Relaxed structures: Im-3m Fe(110) on F-43m CuI(110)

9 cells of Fe(110) on 2 of CuI(110), with [1-1-1] along [1-1-2]; the film is strained by −1.2% and −1.2% in the plane and +1.3% along its normal. The learned potential PET-MAD placed the film on the substrate, for up to three pairs of terminations. DFT then relaxed up to 6 Å on each side of the interface, with the rest of the substrate held and the rest of the film rigid, and the same atoms of each slab alone.

The strained slab of Im-3m Fe(110) alone (Fe54), relaxed in r2SCAN+rVV10:
54
Lattice="4.2321 5.9851 0 -4.2321 5.9851 0 0 0 24" pbc="T T F"
Fe -0.304 2.59 6.915
Fe 1.107 4.585 6.915
Fe -1.244 5.25 6.915
Fe -3.595 5.915 6.915
Fe 2.518 6.58 6.915
Fe 0.166 7.245 6.915
Fe -2.185 7.91 6.915
Fe 1.577 9.24 6.915
Fe -0.774 9.905 6.915
Fe 0.166 1.26 8.945
Fe 1.577 3.255 8.945
Fe -0.774 3.92 8.945
Fe -3.125 4.585 8.945
Fe 2.988 5.25 8.945
Fe 0.637 5.915 8.945
Fe -1.714 6.58 8.945
Fe 2.047 7.91 8.945
Fe -0.304 8.575 8.945
Fe -0.304 2.59 10.981
Fe 1.107 4.585 10.981
Fe -1.244 5.25 10.981
Fe -3.595 5.915 10.981
Fe 2.518 6.58 10.981
Fe 0.166 7.245 10.981
Fe -2.185 7.91 10.981
Fe 1.577 9.24 10.981
Fe -0.774 9.905 10.981
Fe 0.166 1.26 13.022
Fe 1.577 3.255 13.022
Fe -0.774 3.92 13.022
Fe -3.125 4.585 13.022
Fe 2.988 5.25 13.022
Fe 0.637 5.915 13.022
Fe -1.714 6.58 13.022
Fe 2.047 7.91 13.022
Fe -0.304 8.575 13.022
Fe -0.304 2.59 15.067
Fe 1.107 4.585 15.067
Fe -1.244 5.25 15.067
Fe -3.595 5.915 15.067
Fe 2.518 6.58 15.067
Fe 0.166 7.245 15.067
Fe -2.185 7.91 15.067
Fe 1.577 9.24 15.067
Fe -0.774 9.905 15.067
Fe 0.166 1.26 17.112
Fe 1.577 3.255 17.112
Fe -0.774 3.92 17.112
Fe -3.125 4.585 17.112
Fe 2.988 5.25 17.112
Fe 0.637 5.915 17.112
Fe -1.714 6.58 17.112
Fe 2.047 7.91 17.112
Fe -0.304 8.575 17.112
